Crystal record: CdSiBr6 (R-3)

This crystal was derived from CdSiF6 (R-3; itself a constructed crystal) by replacing F by Br.

How was it computed?
VASP relaxed the cell in r2SCAN, with PBE PAW potentials (Si, Br, Cd), a 520 eV cutoff, Gaussian smearing of 0.1 eV. That geometry also served for the hybrid HSE06 (VASP). A copy was also relaxed with PBEsol (GPAW).

Computing times, on virtual CPUs of a shared Intel Xeon server
Method | k-points | One run
r2SCAN (VASP) | 5×5×5 | not given
r2SCAN (GPAW) | 5×5×5 | 4.5 min on 6 CPUs
PBEsol (GPAW) | 5×5×5 | 2.2 min on 2 CPUs
MS2 (VASP) | 5×5×5 | not given
HSE06 (VASP) | 6×6×6 | not given
DD-r2SCANH (VASP) | 3×3×3 | not given
One run is the wall time to compute the 8-atom cell from scratch, at fixed geometry with those k-points, plus any analysis of its bands, orbitals and charges, which differs between methods. HSE06 (VASP) takes its exact exchange from every second k-point along each axis. One run of DD-r2SCANH (VASP) leaves out the run for its permittivity.

The formation energy's elemental references include the Br2 molecule.

Where are the atoms?
The crystal is trigonal (R-3). Its primitive cell in JSON:
{"lattice_angstrom": [[3.2639, 1.8844, 5.9181], [-3.2639, 1.8844, 5.9181], [0.0, -3.7688, 5.9181]], "species": ["Br", "Br", "Br", "Br", "Br", "Br", "Si", "Cd"], "fractional": [[0.721, 0.1115, 0.4345], [0.279, 0.8885, 0.5655], [0.1115, 0.4345, 0.721], [0.8885, 0.5655, 0.279], [0.4345, 0.721, 0.1115], [0.5655, 0.279, 0.8885], [0.5, 0.5, 0.5], [0.0, 0.0, 0.0]]}

What does the calculation predict?
Property | Method and value
Band gap (eV) | r2SCAN gives 1.59, HSE06 gives 2.19, PBEsol gives 1.17
Formation energy (eV/atom) | r2SCAN gives −0.840, PBEsol gives −0.779
Volume per atom (Å³) | r2SCAN gives 27.30, PBEsol gives 26.38
Bulk modulus (GPa) | r2SCAN gives 28, PBEsol gives 27
Harmonic-mean electron mass (m_e) | r2SCAN gives 0.351, PBEsol gives 0.281

In r2SCAN the gap is nearly direct; the valence edge is mainly Br p; the conduction edge is mainly Br p and Si s.

What is known of its stability?
At 0 K, PBEsol finds no imaginary vibration at the zone centre.